Relaxed point defects in Se2ZnMg (P-4m2)

Each is one defect in a periodic cell, named by the atoms that it adds and removes. Nearby atoms may have rearranged, and its site needn't be the most stable one. Unless it was free, the lattice is the bulk crystal's, which may come from another functional.

One interstitial Se atom (Mg32Se65Zn32, charge -2), loosely relaxed in r2SCAN:
129
Lattice="8.1854 8.1854 0 -8.1854 8.1854 0 0 0 23.3498" pbc="T T T"
Se -4.079 4.091 0.009
Se -4.08 8.187 0.007
Se 4.106 8.187 0.008
Se -4.079 12.276 0.008
Zn 0.024 2.046 1.426
Zn -4.065 6.14 1.407
Zn 0.018 6.115 1.362
Zn 4.119 6.139 1.406
Zn -4.079 10.231 1.413
Zn 0.025 10.231 1.372
Zn 4.126 10.231 1.414
Zn 0.019 14.348 1.362
Se -2.004 6.097 2.738
Se 2.044 6.095 2.732
Se -6.14 6.185 2.733
Se 6.181 6.186 2.736
Se -2.014 10.234 2.744
Se 2.055 10.232 2.748
Se -2.024 2.047 2.791
Se -6.119 10.233 2.789
Zn -2 8.149 4.093
Zn 2.031 8.138 4.096
Zn -2.002 12.324 4.09
Zn 2.031 12.325 4.095
Zn -2.006 4.084 4.222
Zn 2.027 4.081 4.219
Zn -6.158 8.2 4.219
Zn 6.18 8.196 4.223
Se -4.141 4.172 5.457
Se 4.166 4.169 5.451
Se -4.021 8.112 5.453
Se 4.044 8.108 5.458
Se 0.013 8.171 5.509
Se 0.012 12.295 5.507
Se 0.012 0.051 5.613
Se 0.011 4.043 5.612
Mg -3.785 10.234 6.844
Mg 3.804 10.233 6.843
Mg -4.085 6.142 7.144
Mg 0.009 6.132 7.106
Mg 4.099 6.136 7.144
Mg 0.009 10.234 7.052
Mg 0.008 14.332 7.106
Mg 0.015 2.048 7.425
Se -5.705 10.236 8.292
Se 5.731 10.233 8.291
Se -2.022 6.085 8.645
Se 2.036 6.088 8.647
Se -6.15 6.196 8.646
Se 6.163 6.192 8.644
Se -1.955 10.231 8.606
Se 1.971 10.235 8.605
Mg -2.069 8.166 10.145
Mg 2.067 8.17 10.144
Mg -2.068 12.297 10.145
Mg 2.068 12.299 10.145
Se 0.007 2.045 10.167
Mg -1.859 3.911 10.153
Mg 1.865 3.913 10.151
Mg -6.323 8.366 10.154
Mg 6.325 8.366 10.151
Se -4.04 4.079 11.643
Se 4.038 4.08 11.644
Se -4.149 8.201 11.644
Se 4.145 8.203 11.642
Se -0.002 8.272 11.673
Se -0.001 12.188 11.673
Se -0.003 4.52 12
Se -0.005 15.94 12.001
Mg -0.007 2.045 12.882
Mg -4.1 6.139 13.148
Mg 4.087 6.142 13.146
Mg -4.11 10.233 13.18
Mg -0.005 10.23 13.227
Mg 4.099 10.233 13.179
Mg -0.01 6.45 13.443
Mg -0.011 14.012 13.443
Se -2.007 2.046 14.676
Se 1.994 2.045 14.674
Se 6.05 6.056 14.839
Se -2.136 6.222 14.839
Se 2.119 6.222 14.834
Se -2.064 10.232 14.77
Se 2.053 10.232 14.77
Se 2.118 14.242 14.835
Mg -2.039 4.077 16.203
Mg 2.027 4.077 16.199
Mg -6.157 8.2 16.201
Mg 6.146 8.2 16.203
Mg -2.094 8.231 16.344
Mg 2.084 8.23 16.342
Mg -2.095 12.232 16.344
Mg 2.083 12.233 16.342
Se -0.004 0.002 17.787
Se -4.042 4.076 17.842
Se -0.003 4.089 17.787
Se 4.031 4.075 17.841
Se -4.153 8.2 17.843
Se -0.003 8.188 17.841
Se 4.143 8.199 17.844
Se -0.005 12.274 17.841
Zn 0 2.046 19.169
Zn -4.095 6.138 19.199
Zn -0.001 6.113 19.192
Zn 4.091 6.135 19.198
Zn -4.127 10.231 19.22
Zn 0.001 10.231 19.219
Zn 4.127 10.231 19.219
Zn -0.002 14.349 19.193
Se -2.023 2.046 20.599
Se 2.026 2.046 20.598
Se -6.139 6.139 20.587
Se -2.045 6.138 20.588
Se 2.046 6.138 20.587
Se -2.057 10.231 20.589
Se 2.062 10.23 20.589
Se -2.045 14.322 20.588
Zn -2.036 4.092 21.976
Zn 2.064 4.092 21.974
Zn -6.123 8.184 21.974
Zn -2.04 8.184 21.974
Zn 2.067 8.184 21.972
Zn 6.148 8.184 21.975
Zn -2.038 12.277 21.974
Zn 2.068 12.277 21.972
Se 0.013 0.021 23.339
Se 0.014 4.071 23.341
Se 0.014 8.177 23.339
Se 0.015 12.285 23.34

One interstitial Se atom (Mg32Se65Zn32, charge -1, atomic moments summing to 0.6 μB), loosely relaxed in r2SCAN:
129
Lattice="8.1854 8.1854 0 -8.1854 8.1854 0 0 0 23.3498" pbc="T T T"
Se -4.086 4.091 0.001
Se -4.083 8.193 0
Se 4.1 8.194 -0.001
Se -4.085 12.278 0.002
Se 0.007 12.29 -0.002
Zn 0.004 2.049 1.413
Zn -4.088 6.143 1.379
Zn 0.003 6.119 1.368
Zn 4.093 6.145 1.381
Zn -4.092 10.234 1.397
Zn 0.009 10.232 1.371
Zn 4.11 10.234 1.397
Zn 0.003 14.356 1.361
Se -2.033 6.112 2.734
Se 2.036 6.119 2.737
Se -6.149 6.172 2.733
Se 6.154 6.189 2.731
Se 2.046 10.232 2.748
Se -2.041 2.049 2.784
Se -6.134 10.234 2.78
Se -2.032 10.236 2.75
Zn -2.029 8.153 4.1
Zn 2.029 8.158 4.112
Zn -2.013 12.329 4.084
Zn 2.03 12.312 4.096
Zn -2.02 4.093 4.18
Zn 2.015 4.094 4.175
Zn -6.168 8.192 4.179
Zn 6.151 8.2 4.196
Se 4.141 4.189 5.438
Se -4.133 4.158 5.463
Se -4.056 8.12 5.469
Se 4.047 8.136 5.489
Se -0.004 8.174 5.514
Se 0.003 12.285 5.509
Se -0.001 0.017 5.58
Se -0.002 4.071 5.573
Mg -3.809 10.261 6.797
Mg 3.845 10.251 6.889
Mg -4.069 6.131 7.12
Mg 0.009 6.135 7.093
Mg 4.086 6.14 7.129
Mg -0.009 10.23 7.053
Mg 0.003 14.32 7.087
Mg -0.012 2.038 7.229
Se -5.786 10.325 8.268
Se 5.808 10.258 8.353
Se -2.018 6.081 8.641
Se -6.139 6.159 8.626
Se 6.159 6.174 8.629
Se -2.008 10.229 8.598
Se 1.97 10.232 8.61
Se 2.031 6.097 8.651
Se 0.256 1.836 10.106
Mg -1.874 3.921 10.138
Mg -2.05 8.158 10.134
Mg 2.063 8.173 10.148
Mg 6.282 8.312 10.113
Mg -2.06 12.292 10.144
Mg 1.929 3.97 10.184
Mg -6.196 8.222 10.173
Mg 2.075 12.281 10.156
Se -4.031 4.066 11.644
Se 4.143 8.2 11.637
Se 4.063 4.078 11.664
Se -4.105 8.184 11.672
Se 0 8.253 11.675
Se 0.004 12.238 11.682
Se -0.032 4.4 11.936
Se -0.091 16.039 12.027
Mg 0.017 2.053 13.08
Mg -4.091 6.11 13.173
Mg 4.086 6.151 13.165
Mg -4.084 10.231 13.205
Mg 0.01 10.239 13.222
Mg 4.108 10.224 13.194
Mg -0.03 6.376 13.394
Mg -0.049 14.052 13.472
Se 2.042 2.049 14.722
Se -2.023 2.054 14.726
Se -2.122 6.202 14.83
Se 2.088 6.203 14.802
Se -2.038 10.234 14.768
Se 2.062 10.235 14.76
Se 2.1 14.262 14.814
Se 6.03 6.069 14.861
Mg 2.042 4.098 16.241
Mg -6.142 8.19 16.246
Mg -2.038 4.09 16.254
Mg -2.073 8.225 16.339
Mg 2.077 8.22 16.325
Mg 6.146 8.201 16.253
Mg 2.084 12.242 16.334
Mg -2.086 12.228 16.359
Se 0.005 0.005 17.806
Se -4.055 4.085 17.846
Se 0.006 4.097 17.805
Se -4.127 8.202 17.843
Se 0.006 8.192 17.835
Se 4.125 8.203 17.841
Se 0.007 12.276 17.835
Se 4.046 4.081 17.853
Zn 0.013 2.053 19.192
Zn -4.081 6.145 19.204
Zn 0.012 6.131 19.205
Zn 4.102 6.147 19.204
Zn -4.123 10.232 19.231
Zn 0.016 10.234 19.218
Zn 4.124 10.235 19.224
Zn 0.01 14.339 19.203
Se 2.034 2.049 20.607
Se -2.024 2.052 20.596
Se -6.129 6.143 20.589
Se -2.037 6.144 20.591
Se 2.056 6.146 20.591
Se -2.049 10.237 20.583
Se 2.064 10.236 20.593
Se -2.038 14.328 20.589
Zn -2.038 4.096 21.974
Zn 2.056 4.1 21.975
Zn -6.128 8.187 21.975
Zn -2.037 8.195 21.971
Zn 2.056 8.192 21.973
Zn 6.146 8.192 21.971
Zn -2.038 12.28 21.972
Zn 2.057 12.283 21.973
Se 0.007 0.024 23.34
Se 0.007 4.079 23.346
Se 0.007 8.178 23.346

One interstitial Mg atom (Mg33Se64Zn32, charge +2), loosely relaxed in r2SCAN:
129
Lattice="8.1854 8.1854 0 -8.1854 8.1854 0 0 0 23.3498" pbc="T T T"
Se -0.003 8.186 0.009
Se 4.06 8.186 0.002
Zn -0.119 2.168 1.393
Zn -3.999 6.029 1.385
Zn -0.011 6.142 1.381
Zn 4.075 6.143 1.378
Mg -6.156 8.187 1.383
Zn -0.01 10.231 1.38
Zn 4.076 10.228 1.379
Zn -3.995 10.341 1.382
Zn -0.123 14.213 1.382
Se 2.041 2.056 2.796
Se -2.029 6.141 2.789
Se 2.037 6.149 2.758
Se 6.098 6.141 2.788
Se -2.027 10.23 2.789
Se 2.037 10.225 2.758
Se 6.098 10.229 2.791
Se 2.037 14.317 2.794
Zn -2.054 4.094 4.173
Zn -2.005 8.185 4.184
Zn 2.056 8.187 4.168
Zn 6.113 8.183 4.187
Zn -2.053 12.279 4.172
Zn 2.039 4.251 4.278
Zn 2.039 12.124 4.279
Zn -6.121 8.185 4.394
Se 0.023 8.186 5.549
Se -4.088 4.097 5.555
Se -0.016 4.089 5.554
Se -4.036 8.185 5.588
Se 4.084 8.185 5.551
Se 8.152 8.185 5.581
Se -4.087 12.275 5.554
Se -0.016 12.283 5.554
Mg 0.004 2.056 7.138
Mg -4.082 6.127 7.141
Mg 0.003 6.146 7.115
Mg 4.103 6.146 7.115
Mg -4.082 10.244 7.14
Mg 0.003 10.225 7.115
Mg 4.103 10.224 7.115
Mg 0.004 14.315 7.138
Se -2.045 2.048 8.627
Se -6.132 6.138 8.629
Se -2.034 6.137 8.629
Se 2.053 6.137 8.612
Se -6.132 10.232 8.628
Se -2.033 10.234 8.629
Se 2.053 10.233 8.612
Se -2.044 14.322 8.628
Mg -2.038 4.092 10.179
Mg 2.055 4.1 10.172
Mg -6.133 8.185 10.179
Mg -2.036 8.185 10.175
Mg 2.053 8.185 10.16
Mg 6.142 8.186 10.173
Mg -2.037 12.278 10.179
Mg 2.055 12.27 10.172
Se -4.086 4.091 11.689
Se 0.01 4.093 11.688
Se -8.183 8.185 11.687
Se -4.085 8.185 11.687
Se 0.012 8.185 11.684
Se 4.093 8.185 11.683
Se -4.086 12.279 11.689
Se 0.01 12.277 11.688
Mg 0 2.047 13.215
Mg -4.091 6.139 13.215
Mg 0.004 6.141 13.215
Mg 4.092 6.142 13.215
Mg -4.091 10.232 13.215
Mg 0.005 10.229 13.215
Mg 4.092 10.229 13.215
Mg 0.001 14.324 13.215
Se 2.046 2.047 14.748
Se -6.139 6.139 14.748
Se -2.044 6.142 14.747
Se 6.138 6.141 14.748
Se -2.044 10.229 14.747
Se 6.138 10.23 14.748
Se 2.047 6.142 14.753
Se 2.047 10.228 14.753
Mg -2.055 4.094 16.254
Mg 2.038 4.093 16.259
Mg -6.148 8.185 16.256
Mg -2.045 8.185 16.262
Mg 2.04 8.185 16.27
Mg 6.125 8.185 16.261
Mg -2.055 12.277 16.254
Mg 2.038 12.277 16.259
Se -0.012 4.094 17.804
Se 4.085 4.098 17.803
Se -4.101 8.185 17.801
Se -0.007 8.185 17.819
Se 4.085 8.185 17.818
Se 8.175 8.185 17.805
Se -0.012 12.276 17.804
Se 4.085 12.273 17.802
Zn -0.028 2.048 19.146
Zn -4.107 6.138 19.139
Zn -4.107 10.232 19.139
Zn -0.028 14.322 19.146
Zn -0.016 6.133 19.166
Zn 4.062 6.135 19.166
Zn -0.016 10.237 19.165
Zn 4.062 10.234 19.165
Se 2.03 2.081 20.542
Se 2.03 14.289 20.542
Se -2.072 6.131 20.564
Se 2.026 6.147 20.569
Se 6.124 6.133 20.565
Se -2.072 10.239 20.562
Se 2.026 10.223 20.569
Se 6.124 10.239 20.565
Zn -6.168 8.185 21.742
Zn -1.91 8.185 21.84
Zn 5.973 8.186 21.846
Zn -2.072 4.095 21.933
Zn 2.027 4.116 21.927
Zn 2.021 8.185 21.933
Zn -2.071 12.276 21.931
Zn 2.027 12.253 21.927
Se -0.018 4.123 23.32
Se 4.074 4.119 23.324
Se -4.093 8.185 23.318
Se 8.153 8.19 23.33
Se -0.019 12.25 23.32
Se 4.073 12.251 23.325

One interstitial Zn atom (Mg32Se64Zn33, charge +2), relaxed in r2SCAN:
129
Lattice="8.1854 8.1854 0 -8.1854 8.1854 0 0 0 23.3498" pbc="T T T"
Se -0.021 4.096 0.002
Se -0.019 8.187 0.004
Se 4.076 8.186 0.001
Se -0.022 12.28 0.002
Zn -0.015 2.033 1.328
Zn -4.122 6.148 1.33
Zn 4.059 6.135 1.35
Zn -4.123 10.225 1.329
Zn 4.059 10.237 1.349
Zn -0.014 14.342 1.329
Zn -0.018 6.142 1.361
Zn -0.019 10.233 1.36
Se -2.054 2.059 2.749
Se 2.025 2.067 2.746
Se -2.054 14.313 2.749
Se 2.026 14.304 2.747
Se -2.085 6.13 2.755
Se 2.027 6.149 2.761
Se -2.085 10.242 2.755
Se 2.027 10.222 2.76
Zn -6.167 8.186 3.988
Zn -1.872 8.186 4.006
Zn 5.872 8.186 3.967
Zn -2.073 4.093 4.134
Zn 2.026 4.113 4.118
Zn 2.017 8.185 4.13
Zn -2.072 12.278 4.134
Zn 2.025 12.257 4.118
Se -0.019 4.129 5.511
Se 4.074 4.126 5.515
Se -0.019 12.24 5.511
Se 4.073 12.244 5.515
Se -8.155 8.184 5.601
Se -4.14 8.185 5.589
Se -0.007 8.185 5.564
Se 4.056 8.185 5.561
Zn -6.154 8.185 7.023
Mg -0.14 2.161 7.066
Mg -3.953 6.028 7.067
Mg 0.01 6.136 7.092
Mg 4.08 6.136 7.089
Mg 0.011 10.233 7.092
Mg 4.079 10.234 7.09
Mg -3.953 10.342 7.067
Mg -0.138 14.207 7.067
Se -6.138 6.199 8.539
Se -6.138 10.172 8.539
Se -2.012 6.134 8.648
Se 2.047 6.121 8.62
Se 6.102 6.136 8.645
Se -2.012 10.234 8.648
Se 2.047 10.248 8.621
Se 6.102 10.233 8.645
Mg -2.039 4.09 10.198
Mg 2.055 4.154 10.227
Mg -2.033 8.184 10.196
Mg 2.041 8.185 10.172
Mg 6.116 8.184 10.193
Mg 2.055 12.218 10.227
Mg -2.039 12.279 10.197
Mg -6.144 8.187 10.291
Se -4.088 4.111 11.696
Se 0.01 4.069 11.695
Se -4.077 8.184 11.708
Se 0.008 8.184 11.697
Se 4.076 8.183 11.695
Se 8.16 8.184 11.708
Se -4.088 12.257 11.696
Se 0.011 12.299 11.695
Mg 0.005 6.136 13.245
Mg 4.089 6.138 13.247
Mg 0.005 10.232 13.245
Mg 4.088 10.229 13.246
Mg -0.001 2.041 13.273
Mg -4.091 6.14 13.272
Mg -4.09 10.228 13.272
Mg 0 14.327 13.273
Se -6.138 6.143 14.774
Se -2.037 6.137 14.764
Se 2.047 6.134 14.76
Se 6.131 6.138 14.764
Se -6.138 10.227 14.774
Se -2.036 10.233 14.763
Se 2.046 10.236 14.76
Se 6.131 10.232 14.764
Mg -2.046 4.092 16.305
Mg 2.047 4.095 16.308
Mg -6.137 8.186 16.319
Mg -2.038 8.185 16.303
Mg 2.046 8.185 16.296
Mg 6.135 8.185 16.305
Mg -2.046 12.278 16.305
Mg 2.047 12.275 16.308
Se -4.092 4.093 17.828
Se -0.001 4.095 17.827
Se 4.094 4.095 17.828
Se -4.084 8.187 17.829
Se 0.005 8.187 17.828
Se 4.088 8.187 17.826
Se 8.181 8.187 17.83
Se -0.001 12.279 17.827
Zn -0.006 2.05 19.203
Zn -4.091 6.139 19.203
Zn 0 6.141 19.203
Zn 4.087 6.143 19.203
Zn -4.09 10.236 19.204
Zn 0 10.233 19.203
Zn 4.087 10.232 19.204
Zn -0.006 14.325 19.203
Se 2.042 2.056 20.58
Se -2.047 6.139 20.585
Se 2.042 6.144 20.589
Se 6.132 6.142 20.584
Se -2.047 10.239 20.585
Se 2.042 10.232 20.59
Se 6.132 10.235 20.584
Se 2.042 14.32 20.58
Zn -2.064 4.095 21.944
Zn 2.023 4.098 21.946
Zn -6.151 8.188 21.92
Zn -2.05 8.189 21.936
Zn 6.108 8.189 21.937
Zn -2.064 12.285 21.944
Zn 2.023 12.279 21.947
Zn 2.027 8.189 21.952
Se 4.074 4.094 23.342
Se -4.108 8.186 23.326
Se 8.171 8.186 23.32
Se 4.075 12.279 23.343

One interstitial Zn atom (Mg32Se64Zn33, charge +1, atomic moments summing to 0.6 μB), relaxed in r2SCAN:
129
Lattice="8.1854 8.1854 0 -8.1854 8.1854 0 0 0 23.3498" pbc="T T T"
Se -0.015 8.187 0.005
Zn -0.026 2.042 1.36
Zn -4.113 6.146 1.362
Zn -0.007 6.126 1.362
Zn 4.062 6.131 1.355
Zn -4.114 10.228 1.362
Zn -0.006 10.249 1.361
Zn 4.062 10.24 1.355
Zn -0.025 14.331 1.36
Se -2.058 6.126 2.742
Se 6.113 6.121 2.74
Se -2.058 10.247 2.741
Se 6.113 10.25 2.741
Se 2.025 2.061 2.759
Se 2.031 6.143 2.759
Se 2.032 10.228 2.759
Se 2.026 14.31 2.759
Zn 5.995 8.185 4.042
Zn -2.071 4.095 4.13
Zn 2.026 4.109 4.135
Zn -6.166 8.186 4.052
Zn -1.921 8.186 4.052
Zn 2.028 8.186 4.135
Zn -2.071 12.277 4.13
Zn 2.026 12.262 4.135
Se -0.021 4.112 5.521
Se 4.076 4.111 5.524
Se -4.043 8.185 5.496
Se 4.059 8.185 5.545
Se 8.103 8.185 5.502
Se -0.021 12.259 5.521
Se 4.076 12.259 5.524
Se 0.013 8.185 5.556
Zn -6.157 8.185 7.029
Mg -0.086 2.114 7.066
Mg -4.016 6.075 7.066
Mg 0.006 6.139 7.082
Mg 4.08 6.143 7.079
Mg 0.006 10.231 7.081
Mg 4.08 10.227 7.079
Mg -4.016 10.295 7.066
Mg -0.086 14.256 7.067
Se 2.044 2.089 8.632
Se -2.031 6.137 8.63
Se 2.044 6.141 8.617
Se 6.116 6.136 8.63
Se -2.031 10.232 8.63
Se 2.044 10.228 8.617
Se 6.116 10.233 8.63
Se 2.044 14.28 8.632
Mg -2.043 4.092 10.177
Mg 2.051 4.179 10.24
Mg -6.14 8.185 10.234
Mg -2.032 8.185 10.174
Mg 2.046 8.185 10.163
Mg 6.124 8.185 10.172
Mg 2.051 12.191 10.241
Mg -2.043 12.277 10.177
Se -4.077 4.091 11.712
Se -0.009 4.092 11.711
Se -4.08 8.184 11.695
Se 0.007 8.185 11.695
Se 4.086 8.185 11.694
Se 8.171 8.185 11.695
Se -4.077 12.277 11.711
Se -0.009 12.278 11.711
Mg 0.001 2.043 13.249
Mg -4.088 6.14 13.249
Mg -0.001 6.146 13.247
Mg 4.099 6.147 13.246
Mg -4.089 10.229 13.249
Mg -0.001 10.223 13.247
Mg 4.099 10.222 13.247
Mg 0.001 14.326 13.249
Se -2.043 2.043 14.767
Se -6.137 6.142 14.763
Se -2.044 6.142 14.767
Se 2.049 6.139 14.761
Se 6.142 6.142 14.767
Se -6.137 10.229 14.763
Se -2.044 10.229 14.767
Se 2.049 10.232 14.761
Mg -2.046 4.092 16.299
Mg 2.047 4.093 16.297
Mg -6.139 8.185 16.303
Mg -2.045 8.185 16.304
Mg 2.047 8.185 16.297
Mg 6.139 8.185 16.305
Mg -2.046 12.278 16.299
Mg 2.047 12.277 16.297
Se -0.001 0.001 17.826
Se -4.093 4.093 17.823
Se 0 4.094 17.822
Se 4.092 4.094 17.823
Se -4.093 8.187 17.824
Se 0.002 8.186 17.824
Se 4.09 8.186 17.824
Se 0 12.279 17.822
Zn -0.013 2.049 19.203
Zn -4.095 6.14 19.203
Zn -0.006 6.14 19.204
Zn 4.081 6.141 19.204
Zn -4.095 10.234 19.202
Zn -0.006 10.234 19.203
Zn 4.081 10.233 19.204
Zn -0.013 14.325 19.204
Se 2.038 2.045 20.573
Se -6.147 6.146 20.573
Se -2.052 6.143 20.585
Se 2.037 6.142 20.584
Se 6.127 6.141 20.583
Se -2.052 10.234 20.585
Se 2.037 10.234 20.584
Se 6.127 10.235 20.583
Zn 2.024 4.088 21.941
Zn -6.161 8.189 21.945
Zn 2.025 12.29 21.941
Zn -2.068 4.096 21.954
Zn -2.056 8.189 21.959
Zn 2.023 8.189 21.958
Zn 6.112 8.188 21.953
Zn -2.068 12.282 21.954
Se -0.015 4.086 23.337
Se 4.067 4.086 23.337
Se -4.113 8.187 23.339
Se 4.072 8.186 23.344
Se 8.166 8.186 23.34
Se -0.015 12.288 23.336
Se 4.068 12.287 23.338

Se in place of one Mg atom (Mg31Se65Zn32, charge +2), relaxed in r2SCAN:
128
Lattice="8.1854 8.1854 0 -8.1854 8.1854 0 0 0 23.3498" pbc="T T T"
Se -4.079 8.18 0
Se 0 8.185 0.003
Se 4.08 8.18 0
Se -4.078 12.283 0
Se 0 12.278 0.005
Se 4.079 12.285 0
Zn 0.002 2.047 1.303
Zn 0.001 6.129 1.338
Zn -4.056 10.231 1.341
Zn 4.056 10.232 1.34
Zn 0.001 14.336 1.339
Zn -4.092 6.139 1.366
Zn 4.094 6.14 1.365
Zn 0 10.231 1.369
Se -2.046 2.046 2.716
Se -6.137 10.231 2.718
Se -2.028 6.134 2.772
Se 2.031 6.136 2.772
Se -2.039 10.231 2.77
Se 2.04 10.231 2.77
Se -2.029 14.329 2.772
Se 2.031 14.326 2.772
Zn -2.158 4.065 4.059
Zn 2.161 4.067 4.059
Zn -6.024 8.211 4.057
Zn -2.019 8.191 4.13
Zn 2.02 8.192 4.132
Zn 6.028 8.214 4.06
Zn -2.019 12.272 4.13
Zn 2.02 12.269 4.131
Se 0 4.1 5.477
Se -4.075 8.172 5.526
Se 0 8.17 5.548
Se 4.076 8.172 5.525
Se -4.075 12.289 5.526
Se 0 12.292 5.546
Se 4.077 12.289 5.525
Se 0.001 16.363 5.476
Mg -4.022 10.231 6.993
Mg 4.024 10.23 6.99
Se 0.001 2.046 7.077
Mg -4.093 6.138 7.069
Mg 4.092 6.138 7.069
Mg 0 6.176 7.124
Mg 0.002 10.231 7.076
Mg 0 14.286 7.121
Se -6.132 6.14 8.599
Se -2.054 6.139 8.601
Se 2.053 6.137 8.601
Se 6.132 6.14 8.599
Se -6.099 10.232 8.634
Se -2.062 10.231 8.6
Se 2.067 10.231 8.6
Se 6.105 10.233 8.63
Mg -2.031 4.189 10.224
Mg 2.033 4.187 10.225
Mg -6.153 8.09 10.222
Mg 6.155 8.089 10.223
Mg -2.041 8.193 10.157
Mg 2.043 8.191 10.157
Mg -2.041 12.271 10.156
Mg 2.042 12.271 10.155
Se 0.001 0.005 11.706
Se 0.001 4.087 11.707
Se -4.089 8.195 11.669
Se 0.001 8.183 11.667
Se 4.091 8.195 11.668
Se -4.087 12.268 11.669
Se 0.001 12.28 11.667
Se 4.089 12.268 11.667
Mg -4.093 6.138 13.229
Mg 4.093 6.139 13.229
Mg 0 6.159 13.248
Mg -4.093 10.231 13.243
Mg 0 10.232 13.222
Mg 4.093 10.232 13.242
Mg 0 14.304 13.247
Mg 0 2.045 13.273
Se -6.134 6.137 14.747
Se -2.052 6.141 14.747
Se 2.052 6.141 14.748
Se 6.134 6.137 14.747
Se -2.042 10.232 14.745
Se 2.042 10.232 14.744
Se -6.132 10.232 14.761
Se 6.131 10.232 14.761
Mg -2.049 4.098 16.299
Mg 2.049 4.098 16.299
Mg -6.137 8.18 16.299
Mg -2.047 8.188 16.293
Mg 2.046 8.189 16.293
Mg 6.137 8.18 16.3
Mg -2.046 12.275 16.293
Mg 2.046 12.275 16.293
Se 0 4.095 17.822
Se -4.091 8.185 17.823
Se 0 8.186 17.821
Se 4.09 8.185 17.823
Se -4.09 12.278 17.823
Se 0 12.277 17.821
Se 4.09 12.278 17.823
Se 0 16.369 17.823
Zn 0.001 2.047 19.202
Zn -4.093 6.139 19.202
Zn 0 6.14 19.202
Zn 4.093 6.139 19.202
Zn -4.089 10.231 19.203
Zn 0 10.232 19.204
Zn 4.089 10.231 19.204
Zn 0 14.323 19.202
Se -6.138 6.139 20.581
Se -2.047 6.139 20.581
Se 2.047 6.139 20.58
Se 6.138 6.139 20.581
Se -6.134 10.232 20.586
Se -2.046 10.232 20.59
Se 2.045 10.232 20.59
Se 6.135 10.231 20.586
Zn -2.064 4.097 21.94
Zn 2.066 4.098 21.94
Zn -6.12 8.181 21.94
Zn -2.037 8.18 21.943
Zn 2.037 8.18 21.943
Zn 6.121 8.181 21.941
Zn -2.036 12.283 21.944
Zn 2.036 12.284 21.944
Se 0.001 4.097 23.32
Se 0.001 16.366 23.32

Se in place of one Mg atom (Mg31Se65Zn32, charge -2), relaxed in r2SCAN:
128
Lattice="8.1854 8.1854 0 -8.1854 8.1854 0 0 0 23.3498" pbc="T T T"
Se -0.012 0.024 0.01
Se -4.108 4.115 0.007
Se -0.014 4.113 0.002
Se 4.079 4.118 0.007
Se -4.109 8.209 0.009
Se -0.015 8.206 0.007
Se 4.081 8.209 0.006
Se -0.014 12.302 0.004
Zn -0.012 2.076 1.389
Zn -4.111 6.164 1.393
Zn -0.016 6.159 1.382
Zn 4.083 6.169 1.392
Zn -4.106 10.26 1.393
Zn -0.012 10.258 1.383
Zn 4.079 10.258 1.392
Zn -0.011 14.352 1.387
Se -2.055 2.078 2.763
Se 2.033 2.077 2.764
Se -6.155 6.169 2.766
Se -2.056 6.169 2.758
Se 2.03 6.167 2.756
Se 6.133 6.173 2.762
Se -2.051 10.265 2.759
Se 2.03 10.26 2.759
Zn -2.039 8.218 4.148
Zn 2.029 8.213 4.15
Zn -2.051 4.127 4.155
Zn 2.041 4.126 4.157
Zn -6.146 8.22 4.162
Zn 6.139 8.223 4.163
Zn -2.037 12.315 4.155
Zn 2.029 12.308 4.155
Se -0.004 0.032 5.53
Se -4.108 4.13 5.506
Se -0.005 4.144 5.523
Se 4.1 4.133 5.506
Se -4.081 8.226 5.504
Se -0.005 8.231 5.539
Se 4.074 8.225 5.505
Se -0.004 12.313 5.545
Mg 0 2.094 7.081
Mg -4.104 6.18 7.057
Mg -0.003 6.181 7.099
Mg 4.1 6.18 7.06
Mg -4.035 10.273 7.057
Mg 0 10.271 7.118
Mg 4.035 10.271 7.059
Mg -0.004 14.366 7.122
Se -2.099 2.117 8.503
Se 2.1 2.116 8.501
Se -6.108 6.233 8.576
Se -2.071 6.218 8.572
Se 2.064 6.218 8.573
Se 6.103 6.234 8.58
Se -2.036 10.304 8.637
Se 2.036 10.304 8.637
Mg -2.06 4.136 10.104
Mg 2.054 4.135 10.103
Mg -2.074 8.232 10.18
Mg 2.076 8.232 10.18
Mg -6.292 8.363 10.239
Mg 6.298 8.367 10.245
Mg -2.014 12.402 10.195
Mg 2.008 12.402 10.194
Se -0.002 4.183 11.529
Se 0.005 15.247 11.46
Se 0.004 1.4 11.622
Se -4.099 4.118 11.675
Se 4.091 4.118 11.675
Se 0.001 8.046 11.679
Se -4.135 8.226 11.68
Se 4.138 8.226 11.68
Se -0.003 11.985 11.739
Mg -4.111 6.166 13.194
Mg 4.115 6.166 13.194
Mg 0.002 6 13.252
Mg -0.006 10.003 13.283
Mg -4.219 10.256 13.261
Mg 4.208 10.255 13.262
Mg 0.003 13.924 13.514
Se -1.978 2.046 14.748
Se 1.968 2.049 14.75
Se -2.064 6.123 14.766
Se 2.067 6.125 14.766
Se -2.082 10.196 14.768
Se 2.07 10.199 14.768
Se -6.073 6.084 14.867
Se 6.076 6.082 14.865
Mg -2.056 4.011 16.238
Mg 2.05 4.015 16.239
Mg -6.151 8.264 16.24
Mg 6.143 8.26 16.238
Mg -2.075 8.156 16.285
Mg 2.064 8.158 16.284
Mg -2.094 12.208 16.334
Mg 2.086 12.21 16.335
Se -0.005 4.106 17.819
Se -4.113 8.177 17.84
Se -0.005 8.174 17.822
Se 4.103 8.173 17.835
Se 8.18 8.187 17.831
Se -0.005 12.263 17.839
Se -4.065 4.076 17.868
Se 4.057 4.077 17.868
Zn -0.015 2.063 19.174
Zn -4.109 6.138 19.202
Zn -0.014 6.12 19.196
Zn 4.082 6.139 19.201
Zn -4.115 10.213 19.211
Zn -0.01 10.213 19.204
Zn 4.095 10.208 19.206
Zn -0.014 14.342 19.191
Se -2.048 2.055 20.603
Se 2.023 2.054 20.602
Se 6.129 6.15 20.599
Se -2.059 6.15 20.599
Se 2.034 6.151 20.599
Se -2.058 10.237 20.601
Se 2.039 10.236 20.598
Se 2.031 14.332 20.598
Zn -2.064 4.106 21.968
Zn 2.031 4.106 21.967
Zn -6.159 8.197 21.969
Zn -2.063 8.193 21.973
Zn 2.03 8.194 21.973
Zn 6.13 8.2 21.971
Zn -2.062 12.292 21.969
Zn 2.029 12.29 21.967
